Relaxed surfaces of NiWP2 (P63/mmc)

Miller indices refer to the conventional cell with roughly a = 3.3 Å, c = 11.2 Å. A slab's termination, or an adsorbate's site, needn't be the most stable one. Unless it was free, the lattice is the bulk crystal's, which may come from another functional.

A (10-14) slab (10 Ni, 20 P and 10 W atoms), relaxed in RPBE:
40
Lattice="3.367 0 0 0 16.2477 0 0 0 23.7213" pbc="T T F"
P 1.683 0.126 7.349
P 0 4.292 7.443
Ni 1.683 5.837 7.839
P 1.683 11.739 7.836
P 0 7.583 7.91
W 0 1.843 8.019
W 0 9.995 7.976
Ni 1.683 14.045 8.018
P 0 14.399 9.414
P 1.683 2.383 9.655
Ni 0 4.018 9.792
W 1.683 7.994 9.817
Ni 0 12.137 9.807
W 1.683 16.161 9.869
P 1.683 5.564 10.047
P 0 9.828 10.281
P 1.683 12.251 11.411
P 0 0.239 11.657
W 0 5.923 11.84
Ni 1.683 1.844 11.861
Ni 1.683 9.968 11.861
W 0 14.013 11.881
P 0 3.45 12.065
P 1.683 7.685 12.31
P 0 10.108 13.44
P 1.683 14.373 13.675
W 1.683 3.775 13.852
Ni 0 7.8 13.915
W 1.683 11.942 13.904
Ni 0 15.918 13.929
P 1.683 1.306 14.067
P 0 5.538 14.307
W 0 1.846 15.703
Ni 1.683 5.891 15.704
W 0 9.941 15.745
P 0 12.353 15.811
P 1.683 8.197 15.886
Ni 1.683 14.1 15.882
P 0 15.645 16.278
P 1.683 3.562 16.372

A (10-14) slab with C added as an adsorbate (1 C, 20 Ni, 40 P and 20 W atoms), relaxed in RPBE with the first 44 atoms held:
81
Lattice="6.7339 0 0 0 16.2477 0 0 0 23.7213" pbc="T T F"
P 1.683 0.126 6.099
P 5.05 0.126 6.099
P 0 4.292 6.193
P 3.367 4.292 6.193
Ni 1.683 5.837 6.589
Ni 5.05 5.837 6.589
P 1.683 11.739 6.586
P 5.05 11.739 6.586
P 0 7.583 6.66
P 3.367 7.583 6.66
W 0 9.995 6.726
W 3.367 9.995 6.726
W 0 1.843 6.769
W 3.367 1.843 6.769
Ni 1.683 14.045 6.768
Ni 5.05 14.045 6.768
P 0 14.399 8.164
P 3.367 14.399 8.164
P 1.683 2.383 8.405
P 5.05 2.383 8.405
Ni 0 4.018 8.542
Ni 3.367 4.018 8.542
W 1.683 7.994 8.567
W 5.05 7.994 8.567
Ni 0 12.137 8.557
Ni 3.367 12.137 8.557
W 1.683 16.161 8.619
W 5.05 16.161 8.619
P 1.683 5.564 8.797
P 5.05 5.564 8.797
P 0 9.828 9.031
P 3.367 9.828 9.031
P 1.683 12.251 10.161
P 5.05 12.251 10.161
P 0 0.239 10.407
P 3.367 0.239 10.407
Ni 1.683 1.844 10.611
Ni 5.05 1.844 10.611
W 0 5.923 10.59
W 3.367 5.923 10.59
Ni 1.683 9.968 10.611
Ni 5.05 9.968 10.611
W 0 14.013 10.631
W 3.367 14.013 10.631
P 0.002 3.452 10.827
P 3.365 3.452 10.827
P 1.683 7.677 11.043
P 5.05 7.689 11.069
P 3.37 10.145 12.202
P 6.731 10.145 12.202
P 1.683 14.364 12.434
P 5.05 14.381 12.42
W 1.683 3.77 12.618
W 5.05 3.772 12.613
W 5.05 11.947 12.648
Ni 0.069 7.84 12.665
Ni 3.298 7.84 12.665
W 1.683 11.937 12.67
Ni 0.003 15.911 12.667
Ni 3.364 15.911 12.667
P 1.683 1.299 12.813
P 5.05 1.301 12.813
P 3.368 5.539 13.071
P 6.732 5.539 13.071
W 0.001 1.799 14.46
W 3.366 1.799 14.46
Ni 1.683 5.732 14.527
Ni 5.05 5.788 14.514
P 1.683 7.998 14.476
W 3.512 9.887 14.53
W 6.589 9.887 14.53
P 3.406 12.329 14.563
P 6.695 12.329 14.563
Ni 1.683 14.059 14.643
Ni 5.05 14.067 14.627
P 5.05 8.045 14.808
P 0.003 15.609 15.019
P 3.364 15.609 15.019
P 5.05 3.498 15.14
P 1.683 3.49 15.162
C 1.683 9.662 15.313

A (10-14) slab with O added as an adsorbate (20 Ni, 1 O, 40 P and 20 W atoms), relaxed in RPBE with the first 44 atoms held:
81
Lattice="6.7339 0 0 0 16.2477 0 0 0 23.7213" pbc="T T F"
P 1.683 0.126 6.099
P 5.05 0.126 6.099
P 0 4.292 6.193
P 3.367 4.292 6.193
Ni 1.683 5.837 6.589
Ni 5.05 5.837 6.589
P 1.683 11.739 6.586
P 5.05 11.739 6.586
P 0 7.583 6.66
P 3.367 7.583 6.66
W 0 9.995 6.726
W 3.367 9.995 6.726
W 0 1.843 6.769
W 3.367 1.843 6.769
Ni 1.683 14.045 6.768
Ni 5.05 14.045 6.768
P 0 14.399 8.164
P 3.367 14.399 8.164
P 1.683 2.383 8.405
P 5.05 2.383 8.405
Ni 0 4.018 8.542
Ni 3.367 4.018 8.542
W 1.683 7.994 8.567
W 5.05 7.994 8.567
Ni 0 12.137 8.557
Ni 3.367 12.137 8.557
W 1.683 16.161 8.619
W 5.05 16.161 8.619
P 1.683 5.564 8.797
P 5.05 5.564 8.797
P 0 9.828 9.031
P 3.367 9.828 9.031
P 1.683 12.251 10.161
P 5.05 12.251 10.161
P 0 0.239 10.407
P 3.367 0.239 10.407
Ni 1.683 1.844 10.611
Ni 5.05 1.844 10.611
W 0 5.923 10.59
W 3.367 5.923 10.59
Ni 1.683 9.968 10.611
Ni 5.05 9.968 10.611
W 0 14.013 10.631
W 3.367 14.013 10.631
P 0.004 3.455 10.825
P 3.363 3.455 10.825
P 5.05 7.687 11.046
P 1.683 7.682 11.076
P 0.008 10.133 12.208
P 3.359 10.133 12.208
P 1.683 14.362 12.425
P 5.05 14.373 12.415
W 1.683 3.758 12.612
W 5.05 3.781 12.608
Ni 3.412 7.845 12.66
Ni 6.689 7.845 12.66
W 1.683 11.937 12.659
W 5.05 11.924 12.652
Ni 0.004 15.912 12.672
Ni 3.363 15.912 12.672
P 1.683 1.295 12.815
P 5.05 1.307 12.806
P 0.002 5.544 13.066
P 3.365 5.544 13.066
P 1.683 7.871 14.279
W 3.375 1.808 14.455
W 6.726 1.808 14.455
Ni 1.683 5.666 14.535
Ni 5.05 5.936 14.453
P 3.387 12.344 14.529
P 6.714 12.344 14.529
W 0.213 9.911 14.589
W 3.154 9.911 14.589
Ni 1.683 14.08 14.632
Ni 5.05 14.108 14.607
P 5.05 8.278 14.676
P 0.004 15.632 15.03
P 3.363 15.632 15.03
P 5.05 3.536 15.122
P 1.683 3.461 15.168
O 1.683 10.125 15.866

A (10-14) slab (20 Ni, 40 P and 20 W atoms), relaxed in RPBE with the first 44 atoms held:
80
Lattice="6.7339 0 0 0 16.2477 0 0 0 23.7213" pbc="T T F"
P 1.683 0.126 6.099
P 5.05 0.126 6.099
P 0 4.292 6.193
P 3.367 4.292 6.193
Ni 1.683 5.837 6.589
Ni 5.05 5.837 6.589
P 1.683 11.739 6.586
P 5.05 11.739 6.586
P 0 7.583 6.66
P 3.367 7.583 6.66
W 0 9.995 6.726
W 3.367 9.995 6.726
W 0 1.843 6.769
W 3.367 1.843 6.769
Ni 1.683 14.045 6.768
Ni 5.05 14.045 6.768
P 0 14.399 8.164
P 3.367 14.399 8.164
P 1.683 2.383 8.405
P 5.05 2.383 8.405
Ni 0 4.018 8.542
Ni 3.367 4.018 8.542
W 1.683 7.994 8.567
W 5.05 7.994 8.567
Ni 0 12.137 8.557
Ni 3.367 12.137 8.557
W 1.683 16.161 8.619
W 5.05 16.161 8.619
P 1.683 5.564 8.797
P 5.05 5.564 8.797
P 0 9.828 9.031
P 3.367 9.828 9.031
P 1.683 12.251 10.161
P 5.05 12.251 10.161
P 0 0.239 10.407
P 3.367 0.239 10.407
Ni 1.683 1.844 10.611
Ni 5.05 1.844 10.611
W 0 5.923 10.59
W 3.367 5.923 10.59
Ni 1.683 9.968 10.611
Ni 5.05 9.968 10.611
W 0 14.013 10.631
W 3.367 14.013 10.631
P 0 3.451 10.816
P 3.367 3.451 10.816
P 5.05 7.675 11.033
P 1.683 7.692 11.083
P 0.005 10.112 12.181
P 3.362 10.112 12.181
P 1.683 14.362 12.43
P 5.05 14.367 12.427
W 1.683 3.783 12.598
W 5.05 3.78 12.603
Ni 3.458 7.804 12.663
Ni 6.643 7.804 12.663
W 1.683 11.932 12.654
W 5.05 11.933 12.665
Ni 0.005 15.913 12.68
Ni 3.361 15.913 12.68
P 1.683 1.311 12.818
P 5.05 1.304 12.812
P 0 5.544 13.065
P 3.367 5.544 13.065
Ni 5.05 5.934 14.445
W 3.373 1.834 14.456
W 6.728 1.834 14.456
Ni 1.683 5.809 14.494
W 0.241 9.914 14.477
W 3.126 9.914 14.477
P 5.05 8.269 14.551
P 0.013 12.321 14.576
P 3.354 12.321 14.576
Ni 1.683 14.093 14.647
Ni 5.05 14.096 14.634
P 1.683 8.039 14.857
P 3.37 15.641 15.031
P 6.731 15.641 15.031
P 1.683 3.531 15.125
P 5.05 3.56 15.117
